Relaxed structures: Fd-3m YPt2(100) on Fm-3m Cu(100)

2 cells of YPt2(100) on 9 of Cu(100), with [010] along [011]; the film is strained by −0.8% and −0.8% in the plane and +1.0% along its normal. The learned potential PET-MAD placed the film on the substrate, for up to three pairs of terminations. DFT then relaxed up to 6 Å on each side of the interface, with the rest of the substrate held and the rest of the film rigid, and the same atoms of each slab alone.

The interface (63 Cu, 28 Pt and 14 Y atoms), relaxed in r2SCAN+rVV10:
105
Lattice="7.5718 0 0 0 7.5718 0 0 0 38.4" pbc="T T F"
Cu 0 2.523 6.794
Cu 2.524 2.523 6.794
Cu 5.048 2.523 6.794
Cu 0 5.047 6.794
Cu 2.524 5.047 6.794
Cu 5.048 5.047 6.794
Cu 0 7.57 6.794
Cu 2.524 7.57 6.794
Cu 5.048 7.57 6.794
Cu 1.261 1.261 8.512
Cu 3.785 1.261 8.512
Cu 6.309 1.261 8.512
Cu 1.261 3.784 8.512
Cu 3.785 3.784 8.512
Cu 6.309 3.784 8.512
Cu 1.261 6.308 8.512
Cu 3.785 6.308 8.512
Cu 6.309 6.308 8.512
Cu 0.001 0.001 10.289
Cu 2.525 0.001 10.289
Cu 5.048 0.001 10.289
Cu 0.001 2.525 10.289
Cu 2.525 2.525 10.289
Cu 5.048 2.525 10.289
Cu 0.001 5.049 10.289
Cu 2.525 5.049 10.289
Cu 5.048 5.049 10.289
Cu 1.262 1.262 12.043
Cu 3.786 1.262 12.043
Cu 6.31 1.262 12.043
Cu 1.262 3.786 12.043
Cu 3.786 3.786 12.043
Cu 6.31 3.786 12.043
Cu 1.262 6.31 12.043
Cu 3.786 6.31 12.043
Cu 6.31 6.31 12.043
Cu 2.514 0.009 13.823
Cu 0.007 2.516 13.823
Cu 2.539 2.541 13.825
Cu 5.062 2.528 13.84
Cu 5.049 5.048 13.829
Cu 7.567 5.034 13.84
Cu 2.528 5.062 13.84
Cu 5.034 7.568 13.839
Cu 7.555 7.556 13.826
Cu 6.312 1.223 15.602
Cu 1.258 1.265 15.569
Cu 3.78 1.303 15.601
Cu 6.352 3.744 15.618
Cu 1.302 3.784 15.601
Cu 3.837 3.835 15.629
Cu 1.222 6.315 15.602
Cu 6.261 6.26 15.628
Cu 3.745 6.35 15.61
Cu 2.611 2.616 17.312
Cu 7.479 7.484 17.314
Cu 2.369 0.155 17.442
Cu 5.22 2.52 17.387
Cu 0.007 4.875 17.385
Cu 5.052 5.047 17.441
Cu 2.53 5.226 17.381
Cu 4.868 7.569 17.379
Cu 0.151 2.373 17.455
Pt 6.22 0.617 19.4
Pt 3.848 1.936 19.412
Pt 1.9 3.869 19.398
Pt 0.581 6.241 19.413
Y 6.627 3.467 19.881
Y 3.436 6.658 19.88
Pt 4.041 4.077 21.194
Pt 6.022 6.058 21.196
Pt 0.295 0.334 21.466
Pt 2.195 2.233 21.467
Y 5.028 1.281 22.097
Y 1.243 5.069 22.097
Pt 4.055 6.041 23.099
Pt 0.275 2.252 23.247
Pt 5.949 4.148 23.154
Pt 2.158 0.369 23.305
Y 3.144 3.192 24.105
Y 6.914 6.962 24.107
Pt 4.086 0.338 25.107
Pt 5.981 2.232 25.107
Pt 0.3 4.124 25.107
Pt 2.195 6.018 25.107
Y 1.248 1.285 26.07
Y 5.034 5.071 26.07
Pt 5.995 0.348 27.038
Pt 4.093 2.252 27.032
Pt 2.209 4.134 27.038
Pt 0.307 6.038 27.032
Y 6.876 3.129 27.916
Y 3.09 6.915 27.916
Pt 2.02 2.06 28.77
Pt 5.806 5.846 28.77
Pt 0.13 0.168 29.185
Pt 3.916 3.954 29.185
Y 4.974 1.232 29.764
Y 1.188 5.018 29.764
Pt 2.284 0.338 30.84
Pt 0.282 2.331 30.828
Pt 6.07 4.124 30.84
Pt 4.068 6.117 30.828
Y 2.891 2.94 31.701
Y 6.677 6.726 31.701

The strained slab of Fd-3m YPt2(100) alone (28 Pt and 14 Y atoms), relaxed in r2SCAN+rVV10:
42
Lattice="7.5718 0 0 0 7.5718 0 0 0 25.6" pbc="T T F"
Pt 5.941 0.348 6.71
Pt 4.106 2.173 6.722
Pt 2.152 4.131 6.711
Pt 0.321 5.96 6.722
Y 6.916 3.159 7.313
Y 3.135 6.941 7.316
Pt 0.287 0.317 8.529
Pt 2.191 2.229 8.533
Pt 4.072 4.103 8.529
Pt 5.975 6.016 8.533
Y 5.005 1.292 9.361
Y 1.218 5.077 9.361
Pt 0.185 2.325 10.285
Pt 3.97 6.112 10.284
Pt 2.071 0.449 10.51
Pt 5.858 4.235 10.508
Y 3.109 3.199 11.37
Y 6.895 6.984 11.37
Pt 4.079 0.333 12.306
Pt 5.973 2.227 12.306
Pt 0.293 4.119 12.306
Pt 2.187 6.013 12.306
Y 1.24 1.28 13.269
Y 5.026 5.066 13.269
Pt 5.987 0.344 14.237
Pt 4.085 2.248 14.231
Pt 2.201 4.13 14.237
Pt 0.299 6.034 14.231
Y 6.868 3.124 15.115
Y 3.082 6.91 15.115
Pt 2.012 2.056 15.969
Pt 5.798 5.841 15.969
Pt 0.122 0.164 16.384
Pt 3.908 3.95 16.384
Y 4.966 1.228 16.963
Y 1.18 5.014 16.963
Pt 2.276 0.334 18.039
Pt 0.275 2.327 18.027
Pt 6.062 4.12 18.039
Pt 4.061 6.113 18.027
Y 2.883 2.935 18.9
Y 6.669 6.721 18.9

The interface (63 Cu, 28 Pt and 14 Y atoms), relaxed in r2SCAN+rVV10:
105
Lattice="7.5718 0 0 0 7.5718 0 0 0 38.4" pbc="T T F"
Cu 0 2.523 6.847
Cu 2.524 2.523 6.847
Cu 5.048 2.523 6.847
Cu 0 5.047 6.847
Cu 2.524 5.047 6.847
Cu 5.048 5.047 6.847
Cu 0 7.57 6.847
Cu 2.524 7.57 6.847
Cu 5.048 7.57 6.847
Cu 1.261 1.261 8.565
Cu 3.785 1.261 8.565
Cu 6.309 1.261 8.565
Cu 1.261 3.784 8.565
Cu 3.785 3.784 8.565
Cu 6.309 3.784 8.565
Cu 1.261 6.308 8.565
Cu 3.785 6.308 8.565
Cu 6.309 6.308 8.565
Cu 0.001 0.001 10.343
Cu 2.525 0.001 10.343
Cu 5.048 0.001 10.343
Cu 0.001 2.525 10.343
Cu 2.525 2.525 10.343
Cu 5.048 2.525 10.343
Cu 0.001 5.049 10.343
Cu 2.525 5.049 10.343
Cu 5.048 5.049 10.343
Cu 1.262 1.262 12.097
Cu 3.786 1.262 12.097
Cu 6.31 1.262 12.097
Cu 1.262 3.786 12.097
Cu 3.786 3.786 12.097
Cu 6.31 3.786 12.097
Cu 1.262 6.31 12.097
Cu 3.786 6.31 12.097
Cu 6.31 6.31 12.097
Cu 2.525 0.001 13.866
Cu 5.077 0.003 13.886
Cu 7.559 2.537 13.884
Cu 2.527 2.554 13.886
Cu 5.086 2.562 13.894
Cu 2.522 5.02 13.885
Cu 5.061 5.036 13.885
Cu 7.534 5.01 13.894
Cu 7.544 7.569 13.885
Cu 3.828 1.305 15.543
Cu 1.223 6.271 15.542
Cu 1.251 1.276 15.607
Cu 3.799 6.3 15.608
Cu 6.349 1.353 15.686
Cu 1.168 3.751 15.689
Cu 3.878 3.824 15.688
Cu 6.275 6.216 15.69
Cu 6.308 3.784 15.954
Cu 2.526 0.003 17.199
Cu 5.053 0.114 17.238
Cu 2.635 2.529 17.238
Cu 2.411 5.048 17.238
Cu 0 7.46 17.238
Cu 0.187 2.339 17.688
Cu 4.861 5.238 17.686
Cu 5.397 2.877 18.268
Cu 7.232 4.711 18.256
Pt 3.701 1.177 19.099
Pt 1.359 6.405 19.102
Y 6.316 0.007 19.719
Y 2.528 3.791 19.719
Pt 7.248 2.86 20.336
Pt 5.377 4.732 20.33
Pt 1.599 0.939 20.742
Pt 3.456 6.654 20.749
Y 4.488 1.967 21.668
Y 0.571 5.622 21.671
Pt 7.192 1.04 22.497
Pt 1.496 2.916 22.499
Pt 3.561 4.671 22.498
Pt 5.437 6.546 22.5
Y 2.533 0.007 23.443
Y 6.317 3.792 23.558
Pt 5.369 0.956 24.442
Pt 3.476 2.849 24.444
Pt 1.583 4.742 24.442
Pt 7.262 6.635 24.444
Y 0.636 1.902 25.407
Y 4.422 5.688 25.407
Pt 3.477 0.957 26.371
Pt 5.368 2.849 26.37
Pt 7.263 4.742 26.371
Pt 1.583 6.634 26.37
Y 6.286 0.037 27.283
Y 2.5 3.823 27.283
Pt 1.59 0.948 28.291
Pt 7.282 2.83 28.291
Pt 5.376 4.734 28.291
Pt 3.497 6.616 28.291
Y 4.357 1.966 29.112
Y 0.571 5.752 29.112
Pt 7.265 0.878 30.197
Pt 1.651 2.833 30.209
Pt 3.479 4.664 30.197
Pt 5.437 6.619 30.209
Y 2.479 0.058 31.116
Y 6.265 3.844 31.116
Pt 4.991 1.332 31.623
Pt 1.205 5.118 31.623

The strained slab of Fd-3m YPt2(100) alone (28 Pt and 14 Y atoms), relaxed in r2SCAN+rVV10:
42
Lattice="7.5718 0 0 0 7.5718 0 0 0 25.6" pbc="T T F"
Pt 5.001 2.498 6.607
Pt 1.217 6.282 6.607
Y 2.433 3.713 7.095
Y 6.222 7.503 7.095
Pt 1.636 0.99 7.966
Pt 7.256 2.938 8.008
Pt 5.424 4.779 7.966
Pt 3.472 6.726 8.007
Y 4.293 1.784 9.077
Y 0.507 5.57 9.077
Pt 7.228 0.922 9.821
Pt 3.442 4.708 9.819
Pt 1.528 2.791 9.955
Pt 5.314 6.577 9.956
Y 6.239 3.718 10.933
Y 2.453 7.503 10.933
Pt 5.374 0.962 11.832
Pt 3.482 2.855 11.833
Pt 1.589 4.748 11.832
Pt 7.268 6.641 11.833
Y 0.641 1.908 12.797
Y 4.427 5.694 12.797
Pt 3.483 0.962 13.76
Pt 5.374 2.854 13.76
Pt 7.269 4.748 13.76
Pt 1.588 6.64 13.76
Y 6.291 0.043 14.672
Y 2.506 3.829 14.672
Pt 1.595 0.954 15.681
Pt 7.288 2.836 15.681
Pt 5.381 4.74 15.681
Pt 3.502 6.622 15.681
Y 4.363 1.972 16.502
Y 0.577 5.758 16.502
Pt 7.271 0.884 17.586
Pt 1.657 2.839 17.599
Pt 3.485 4.67 17.586
Pt 5.443 6.625 17.599
Y 2.485 0.064 18.505
Y 6.271 3.85 18.505
Pt 4.997 1.338 19.013
Pt 1.211 5.124 19.013

The interface (63 Cu, 28 Pt and 14 Y atoms), relaxed in r2SCAN+rVV10:
105
Lattice="7.5718 0 0 0 7.5718 0 0 0 38.4" pbc="T T F"
Cu 0 2.523 6.991
Cu 2.524 2.523 6.991
Cu 5.048 2.523 6.991
Cu 0 5.047 6.991
Cu 2.524 5.047 6.991
Cu 5.048 5.047 6.991
Cu 0 7.57 6.991
Cu 2.524 7.57 6.991
Cu 5.048 7.57 6.991
Cu 1.261 1.261 8.709
Cu 3.785 1.261 8.709
Cu 6.309 1.261 8.709
Cu 1.261 3.784 8.709
Cu 3.785 3.784 8.709
Cu 6.309 3.784 8.709
Cu 1.261 6.308 8.709
Cu 3.785 6.308 8.709
Cu 6.309 6.308 8.709
Cu 0.001 0.001 10.487
Cu 2.525 0.001 10.487
Cu 5.048 0.001 10.487
Cu 0.001 2.525 10.487
Cu 2.525 2.525 10.487
Cu 5.048 2.525 10.487
Cu 0.001 5.049 10.487
Cu 2.525 5.049 10.487
Cu 5.048 5.049 10.487
Cu 1.262 1.262 12.241
Cu 3.786 1.262 12.241
Cu 6.31 1.262 12.241
Cu 1.262 3.786 12.241
Cu 3.786 3.786 12.241
Cu 6.31 3.786 12.241
Cu 1.262 6.31 12.241
Cu 3.786 6.31 12.241
Cu 6.31 6.31 12.241
Cu 2.555 0.008 14.024
Cu 2.537 2.58 14.037
Cu 5.034 2.56 14.016
Cu 7.562 2.561 14.021
Cu 0.005 5.002 14.04
Cu 5.045 5.036 14.047
Cu 5.033 7.542 13.992
Cu 7.565 7.523 13.987
Cu 2.536 5.05 14.072
Cu 6.283 1.173 15.634
Cu 1.248 1.287 15.64
Cu 1.217 6.309 15.74
Cu 3.834 1.387 15.799
Cu 3.859 6.351 15.826
Cu 6.279 3.771 15.883
Cu 3.777 3.86 15.942
Cu 6.348 6.173 15.856
Cu 1.269 3.786 15.983
Cu 2.495 0.185 17.274
Cu 7.454 2.2 17.328
Cu 5.277 7.558 17.468
Cu 2.388 5.424 17.592
Cu 5.12 2.482 17.655
Cu 0.071 7.259 17.715
Cu 4.823 5.089 17.941
Cu 2.828 3.134 18.181
Cu 1.334 1.502 18.904
Y 0.026 4.398 18.886
Y 3.78 0.431 19.571
Pt 6.538 1.312 19.78
Pt 4.854 3.428 20.04
Pt 2.921 5.162 20.054
Pt 0.87 6.985 20.161
Y 5.839 6.072 21.117
Y 2.035 2.599 21.255
Pt 6.798 3.211 21.884
Pt 4.85 1.431 22.006
Pt 1.093 5.16 22.084
Pt 2.923 7.04 22.061
Y 0.115 0.474 22.893
Y 3.962 4.268 23.05
Pt 2.93 1.4 23.918
Pt 6.681 5.138 23.878
Pt 4.842 7.092 23.94
Pt 0.987 3.26 23.994
Y 5.785 2.295 24.893
Y 1.999 6.081 24.893
Pt 1.055 1.35 25.856
Pt 2.946 3.242 25.856
Pt 4.841 5.136 25.856
Pt 6.732 7.028 25.856
Y 3.894 0.398 26.802
Y 0.108 4.184 26.802
Pt 4.84 3.239 27.745
Pt 1.054 7.025 27.745
Pt 6.74 1.341 27.753
Pt 2.954 5.127 27.753
Y 1.996 2.29 28.793
Y 5.782 6.076 28.793
Pt 4.828 1.336 29.604
Pt 6.731 3.242 29.622
Pt 1.042 5.122 29.604
Pt 2.945 7.028 29.622
Y 0.103 0.401 30.913
Y 3.888 4.186 30.913
Pt 2.898 1.402 31.445
Pt 6.684 5.188 31.445
Pt 1.093 3.205 31.454
Pt 4.879 6.991 31.454

The strained slab of Fd-3m YPt2(100) alone (28 Pt and 14 Y atoms), relaxed in r2SCAN+rVV10:
42
Lattice="7.5718 0 0 0 7.5718 0 0 0 25.6" pbc="T T F"
Y 0.134 4.224 6.691
Y 3.476 7.563 6.75
Pt 6.988 1.521 7.555
Pt 5 3.505 7.561
Pt 2.906 4.957 7.557
Pt 0.869 7 7.563
Y 1.961 2.309 8.666
Y 5.794 6.049 8.669
Pt 4.739 1.251 9.134
Pt 0.955 5.041 9.41
Pt 2.85 6.932 9.516
Pt 6.613 3.124 9.637
Y 0.095 0.402 10.512
Y 3.889 4.178 10.511
Pt 2.983 1.379 11.352
Pt 1.058 3.269 11.434
Pt 6.752 5.146 11.43
Pt 4.861 7.072 11.358
Y 5.791 2.303 12.361
Y 2.005 6.088 12.361
Pt 1.061 1.357 13.324
Pt 2.952 3.249 13.324
Pt 4.846 5.143 13.324
Pt 6.738 7.035 13.324
Y 3.9 0.406 14.27
Y 0.114 4.192 14.27
Pt 6.746 1.349 15.221
Pt 4.846 3.246 15.213
Pt 2.96 5.135 15.221
Pt 1.06 7.032 15.213
Y 2.002 2.298 16.261
Y 5.788 6.083 16.261
Pt 4.833 1.343 17.072
Pt 6.736 3.249 17.09
Pt 1.047 5.129 17.072
Pt 2.95 7.035 17.09
Y 0.108 0.408 18.381
Y 3.894 4.194 18.381
Pt 2.903 1.409 18.913
Pt 1.098 3.212 18.922
Pt 6.689 5.195 18.913
Pt 4.884 6.998 18.922
